Relaxed surfaces of Sn8Hg (Pmm2)

Miller indices refer to the conventional cell with roughly a = 15.1 Å, b = 4.6 Å, c = 12.8 Å. A slab's termination, or an adsorbate's site, needn't be the most stable one. Unless it was free, the lattice is the bulk crystal's, which may come from another functional.

A (100) slab (6 Hg and 48 Sn atoms), relaxed in r2SCAN+rVV10:
54
Lattice="9.2687 0 0 0 12.8557 0 0 0 29.4185" pbc="T T F"
Hg 8.931 1.631 6.732
Hg 2.662 8.068 6.711
Sn 2.214 1.108 8.168
Sn 0.102 7.551 8.167
Sn 7.058 0.898 8.76
Sn 4.531 7.337 8.764
Sn 7.092 6.185 9.372
Sn 4.496 12.601 9.377
Sn 2.106 6.117 9.65
Sn 0.216 12.541 9.673
Sn 2.277 3.32 10.045
Sn 6.98 3.424 10.102
Sn 0.039 9.743 10.064
Sn 4.607 9.848 10.123
Sn 4.608 3.253 11.708
Sn 6.982 9.679 11.733
Sn 0.015 3.28 11.803
Sn 2.298 9.701 11.825
Sn 4.663 0.478 12.196
Sn 6.932 6.9 12.205
Sn 0.013 0.533 12.388
Sn 2.316 6.946 12.377
Sn 4.631 5.62 13.277
Sn 9.248 5.677 13.33
Sn 2.35 12.107 13.328
Sn 6.962 12.056 13.276
Hg 9.266 9.277 14.653
Hg 4.631 9.277 14.765
Sn 9.265 5.62 16.142
Sn 4.614 5.677 16.088
Sn 2.328 12.056 16.143
Sn 6.984 12.107 16.09
Sn 4.648 0.533 17.031
Sn 6.95 6.946 17.042
Sn 0.029 0.478 17.223
Sn 2.297 6.9 17.213
Sn 4.649 3.28 17.615
Sn 6.932 9.701 17.594
Sn 9.243 3.253 17.71
Sn 2.347 9.679 17.686
Sn 2.346 3.424 19.317
Sn 9.241 9.848 19.295
Sn 6.911 3.32 19.373
Sn 4.673 9.743 19.354
Sn 4.85 12.541 19.746
Sn 6.74 6.117 19.769
Sn 2.458 6.185 20.046
Sn 9.131 12.601 20.042
Sn 2.424 0.898 20.659
Sn 9.165 7.337 20.655
Sn 6.848 1.108 21.25
Sn 4.736 7.551 21.251
Hg 4.297 1.631 22.686
Hg 7.296 8.068 22.707

A (100) slab (3 Hg and 24 Sn atoms), relaxed in r2SCAN+rVV10 with the first 10 atoms held:
27
Lattice="4.6344 0 0 0 12.8557 0 0 0 28.0134" pbc="T T F"
Sn 2.317 3.293 11.778
Sn 0 9.721 11.76
Sn 2.317 6.052 12.316
Sn 0 12.481 12.3
Sn 2.317 0.894 13.307
Sn 0 7.333 13.306
Hg 0 3.674 14.709
Hg 2.317 10.108 14.709
Sn 2.317 0.894 16.112
Sn 0 7.333 16.113
Hg 0 11.039 6.835
Sn 0 5.562 8.244
Sn 2.317 11.912 8.519
Sn 2.317 6.735 9.502
Sn 0 0.497 9.555
Sn 0 3.301 10.052
Sn 2.317 9.513 10.081
Sn 2.317 6.05 17.104
Sn 0 12.467 17.106
Sn 2.317 3.277 17.653
Sn 0 9.701 17.679
Sn 0 3.216 19.356
Sn 2.317 9.629 19.378
Sn 0 0.434 19.884
Sn 2.317 6.84 19.892
Sn 0 5.584 20.988
Sn 2.317 12.021 20.966

A (100) slab (3 Hg and 24 Sn atoms), relaxed in r2SCAN+rVV10 with the first 10 atoms held:
27
Lattice="4.6344 0 0 0 12.8557 0 0 0 28.0134" pbc="T T F"
Sn 2.317 3.293 11.778
Sn 0 9.721 11.76
Sn 2.317 6.052 12.316
Sn 0 12.481 12.3
Sn 2.317 0.894 13.307
Sn 0 7.333 13.306
Hg 0 3.674 14.709
Hg 2.317 10.108 14.709
Sn 2.317 0.894 16.112
Sn 0 7.333 16.113
Hg 0 11.023 6.827
Sn 0 5.569 8.265
Sn 2.317 11.923 8.509
Sn 2.317 6.756 9.497
Sn 0 0.501 9.556
Sn 0 3.302 10.061
Sn 2.317 9.528 10.078
Sn 2.317 6.069 17.122
Sn 0 12.482 17.165
Sn 2.317 3.297 17.63
Sn 0 9.699 17.676
Sn 2.317 9.375 19.334
Sn 0 3.387 19.368
Sn 0 0.591 19.926
Sn 2.317 6.606 19.97
Sn 2.317 11.956 20.523
Sn 0 5.495 21.358

A (301) slab (9 Hg and 72 Sn atoms), relaxed in r2SCAN+rVV10 with the first 32 atoms held:
81
Lattice="4.6344 0 0 0 41.4319 0 0 0 28.2019" pbc="T T F"
Sn 2.317 20.837 11.569
Sn 0 25.172 11.595
Sn 0 4.595 11.667
Sn 0 13.828 11.837
Hg 0 17.759 11.871
Sn 0 1.808 12.233
Hg 0 39.321 12.203
Sn 0 11.039 12.418
Sn 0 31.905 12.46
Sn 2.317 36.22 12.492
Sn 0 34.671 12.966
Sn 0 6.967 13.178
Sn 2.317 14.652 13.234
Sn 2.317 28.376 13.455
Sn 0 26.822 13.919
Sn 2.317 10.572 14.033
Sn 2.317 31.143 13.959
Sn 2.317 19.81 14.186
Hg 2.317 3.878 14.554
Sn 2.317 7.78 14.579
Sn 2.317 17.023 14.747
Sn 0 0.782 14.846
Sn 2.317 37.895 14.792
Sn 2.317 40.66 15.3
Sn 2.317 12.944 15.541
Sn 0 20.649 15.576
Sn 0 34.365 15.818
Sn 2.317 32.804 16.266
Sn 0 37.139 16.293
Sn 0 16.562 16.365
Sn 0 25.795 16.535
Hg 0 29.726 16.568
Sn 2.317 24.879 7.371
Hg 0 7.548 7.452
Sn 0 39.851 7.515
Hg 0 27.48 7.769
Sn 0 1.215 7.93
Sn 0 32.589 7.895
Sn 0 23.329 8.227
Sn 0 20.529 8.334
Sn 0 35.843 8.279
Sn 2.317 2.733 8.417
Hg 2.317 33.839 8.945
Sn 0 14.859 9.124
Sn 2.317 7.805 9.331
Sn 2.317 19.115 9.268
Sn 2.317 39.802 9.274
Sn 2.317 36.955 9.784
Sn 2.317 16.326 9.936
Sn 2.317 26.02 10.032
Sn 0 30.471 9.993
Sn 2.317 5.036 10.084
Sn 2.317 28.83 10.586
Sn 2.317 0.866 10.794
Sn 0 8.686 10.856
Sn 0 22.405 11.079
Hg 0 9.827 16.692
Sn 0 13.789 17.004
Sn 0 2.369 17.226
Sn 2.317 6.747 17.19
Sn 0 23.011 17.169
Sn 0 5.176 17.665
Sn 0 18.997 17.942
Sn 2.317 26.341 17.995
Sn 2.317 29.177 18.142
Sn 2.317 40.393 18.194
Sn 0 38.809 18.612
Sn 2.317 11.416 18.717
Sn 2.317 1.714 18.83
Sn 2.317 22.434 18.828
Hg 2.317 15.835 19.068
Sn 2.317 31.801 19.199
Sn 2.317 8.618 19.373
Sn 0 12.821 19.716
Sn 2.317 19.595 19.771
Sn 0 26.904 20.226
Sn 0 7.226 20.331
Sn 0 29.945 20.326
Sn 0 4.444 20.557
Sn 2.317 25.019 20.575
Sn 2.317 2.954 21.45

A (301) slab (9 Hg and 72 Sn atoms), relaxed in r2SCAN+rVV10 with the first 32 atoms held:
81
Lattice="4.6344 0 0 0 41.4319 0 0 0 28.2019" pbc="T T F"
Sn 2.317 20.837 11.569
Sn 0 25.172 11.595
Sn 0 4.595 11.667
Sn 0 13.828 11.837
Hg 0 17.759 11.871
Sn 0 1.808 12.233
Hg 0 39.321 12.203
Sn 0 11.039 12.418
Sn 0 31.905 12.46
Sn 2.317 36.22 12.492
Sn 0 34.671 12.966
Sn 0 6.967 13.178
Sn 2.317 14.652 13.234
Sn 2.317 28.376 13.455
Sn 0 26.822 13.919
Sn 2.317 10.572 14.033
Sn 2.317 31.143 13.959
Sn 2.317 19.81 14.186
Hg 2.317 3.878 14.554
Sn 2.317 7.78 14.579
Sn 2.317 17.023 14.747
Sn 0 0.782 14.846
Sn 2.317 37.895 14.792
Sn 2.317 40.66 15.3
Sn 2.317 12.944 15.541
Sn 0 20.649 15.576
Sn 0 34.365 15.818
Sn 2.317 32.804 16.266
Sn 0 37.139 16.293
Sn 0 16.562 16.365
Sn 0 25.795 16.535
Hg 0 29.726 16.568
Hg 0 7.429 7.424
Sn 2.317 24.896 7.369
Sn 0 39.865 7.465
Hg 0 27.451 7.743
Sn 0 1.236 7.907
Sn 0 32.603 7.932
Sn 0 23.351 8.205
Sn 0 35.869 8.233
Sn 0 20.551 8.311
Sn 2.317 2.751 8.435
Hg 2.317 33.935 9.009
Sn 0 14.877 9.137
Sn 2.317 19.146 9.242
Sn 2.317 39.838 9.239
Sn 2.317 7.843 9.289
Sn 2.317 36.997 9.796
Sn 2.317 16.365 9.897
Sn 2.317 26.009 10.046
Sn 0 30.469 10.003
Sn 2.317 5.078 10.087
Sn 2.317 28.824 10.575
Sn 2.317 0.869 10.796
Sn 0 8.68 10.851
Sn 0 22.401 11.06
Hg 0 9.878 16.746
Sn 0 13.779 16.989
Sn 0 23.004 17.11
Sn 0 2.382 17.223
Sn 2.317 6.762 17.194
Sn 0 5.193 17.677
Sn 0 18.951 17.926
Sn 2.317 26.585 17.999
Sn 2.317 40.401 18.198
Sn 0 38.814 18.603
Sn 2.317 22.282 18.678
Sn 2.317 1.727 18.817
Sn 2.317 11.437 18.863
Sn 2.317 32.037 19.013
Hg 2.317 15.769 19.06
Sn 2.317 29.208 19.161
Sn 2.317 8.618 19.392
Sn 2.317 19.5 19.613
Sn 0 12.906 19.73
Sn 2.317 24.674 20.318
Sn 0 7.239 20.353
Sn 0 4.452 20.561
Sn 0 26.278 20.641
Sn 0 29.124 20.959
Sn 2.317 2.962 21.442

A (201) slab (6 Hg and 48 Sn atoms), relaxed in r2SCAN+rVV10 with the first 27 atoms held:
54
Lattice="4.6344 0 0 0 29.8371 0 0 0 25.8193" pbc="T T F"
Sn 0 11.283 10.402
Sn 0 8.437 10.536
Sn 0 4.297 10.645
Sn 2.317 23.507 10.585
Sn 0 19.859 11.043
Hg 0 15.16 11.054
Sn 2.317 18.247 11.24
Sn 0 27.764 11.319
Hg 2.317 1.03 11.518
Sn 2.317 26.158 11.522
Sn 2.317 11.877 11.911
Sn 0 22.524 11.949
Sn 2.317 7.722 12.057
Sn 2.317 4.879 12.157
Sn 2.317 16.821 13.663
Sn 2.317 13.98 13.778
Sn 2.317 9.827 13.92
Sn 0 29.037 13.863
Sn 2.317 25.395 14.29
Sn 0 23.787 14.503
Sn 2.317 3.456 14.574
Sn 0 1.852 14.798
Hg 0 6.564 14.776
Sn 0 17.431 15.168
Sn 2.317 28.048 15.223
Sn 0 13.27 15.303
Sn 0 10.429 15.423
Sn 2.317 5.88 6.811
Sn 2.317 0.167 7.297
Sn 2.317 3.141 7.664
Sn 2.317 22.944 7.761
Sn 0 12.765 7.907
Sn 0 18.498 7.989
Sn 0 21.274 8.344
Hg 0 25.511 8.328
Sn 0 6.299 8.564
Sn 2.317 16.956 8.668
Sn 0 28.853 8.683
Sn 2.317 14.105 8.919
Sn 0 1.923 9.104
Sn 0 19.683 16.844
Sn 2.317 7.723 16.967
Sn 2.317 4.845 17.109
Sn 0 22.599 17.112
Sn 0 15.417 17.242
Hg 0 26.108 17.437
Sn 0 0.512 17.498
Sn 0 3.304 17.804
Hg 2.317 12.037 17.812
Sn 0 9.098 17.989
Sn 2.317 28.681 18.046
Sn 2.317 18.442 18.261
Sn 2.317 21.482 18.54
Sn 2.317 15.653 19.042

A (111) slab (9 Hg and 72 Sn atoms), relaxed in r2SCAN+rVV10 with the first 27 atoms held:
81
Lattice="13.6656 0 0 1.5716 15.7538 0 0 0 26.4021" pbc="T T F"
Sn 4.908 15.676 11.329
Sn 11.741 15.691 11.334
Hg 7.077 5.204 11.691
Hg 1.885 12.996 11.987
Hg 8.724 12.995 11.989
Sn 4.039 2.516 12.34
Sn 10.882 2.525 12.346
Sn 5.327 11.304 12.791
Sn 12.149 11.306 12.787
Sn 6.635 1.736 13.089
Sn 13.474 1.717 13.086
Sn 7.573 9.595 13.141
Sn 14.406 9.612 13.146
Sn 5.327 14.001 13.568
Sn 12.149 14.001 13.564
Sn 4.039 7.136 13.671
Sn 10.882 7.124 13.671
Sn 3.336 9.87 14.194
Sn 10.169 9.854 14.19
Sn 2.051 2.992 14.295
Sn 8.883 2.992 14.294
Sn 6.635 7.398 14.72
Sn 13.474 7.415 14.727
Sn 14.406 15.245 14.768
Sn 7.573 15.262 14.774
Sn 2.051 5.693 15.073
Sn 8.883 5.693 15.072
Sn 10.553 1.151 7.124
Sn 3.982 1.276 7.058
Hg 5.9 6.166 7.717
Sn 5.79 3.418 8.003
Sn 13.799 12.651 8.044
Hg 3.524 14.369 7.975
Sn 6.945 12.663 8.084
Hg 10.274 14.347 8.112
Sn 12.625 2.826 8.28
Sn 1.832 2.6 8.685
Sn 8.5 2.626 8.746
Sn 5.666 8.532 9.195
Sn 13.604 15.331 9.215
Sn 6.768 15.356 9.179
Sn 2.212 11.396 9.624
Sn 8.994 11.356 9.647
Sn 5.076 11.302 9.864
Sn 11.854 11.44 9.872
Sn 10.641 4.129 9.991
Sn 3.821 4.204 10.055
Sn 12.485 8.676 10.088
Sn 1.603 8.715 10.483
Sn 8.2 8.712 10.496
Sn 0.687 0.698 10.588
Sn 7.511 0.665 10.593
Sn 3.898 6.981 10.849
Sn 10.414 6.89 10.868
Sn 3.293 14.222 15.545
Sn 10.12 14.231 15.549
Hg 5.597 3.908 15.665
Hg 14.143 11.7 15.682
Hg 7.145 11.765 15.651
Sn 2.5 1.081 16.434
Sn 9.255 1.119 16.455
Sn 3.431 10.24 17.032
Sn 10.649 10.298 16.977
Sn 5.765 8.487 17.308
Sn 12.969 8.593 17.309
Sn 5.062 0.242 17.4
Sn 11.848 0.333 17.351
Sn 8.56 8.472 17.639
Sn 0.273 2.167 17.773
Sn 7.023 2.267 17.75
Sn 9.218 5.708 17.944
Sn 2.374 6.071 17.89
Sn 5.199 5.751 17.97
Sn 12.03 6.005 18.078
Sn 3.636 12.923 18.081
Sn 10.488 12.964 18.108
Sn 6.764 13.166 18.139
Sn 13.642 13.256 18.089
Sn 1.747 8.756 18.852
Sn 14.079 4.506 19.291
Sn 7.185 4.429 19.617
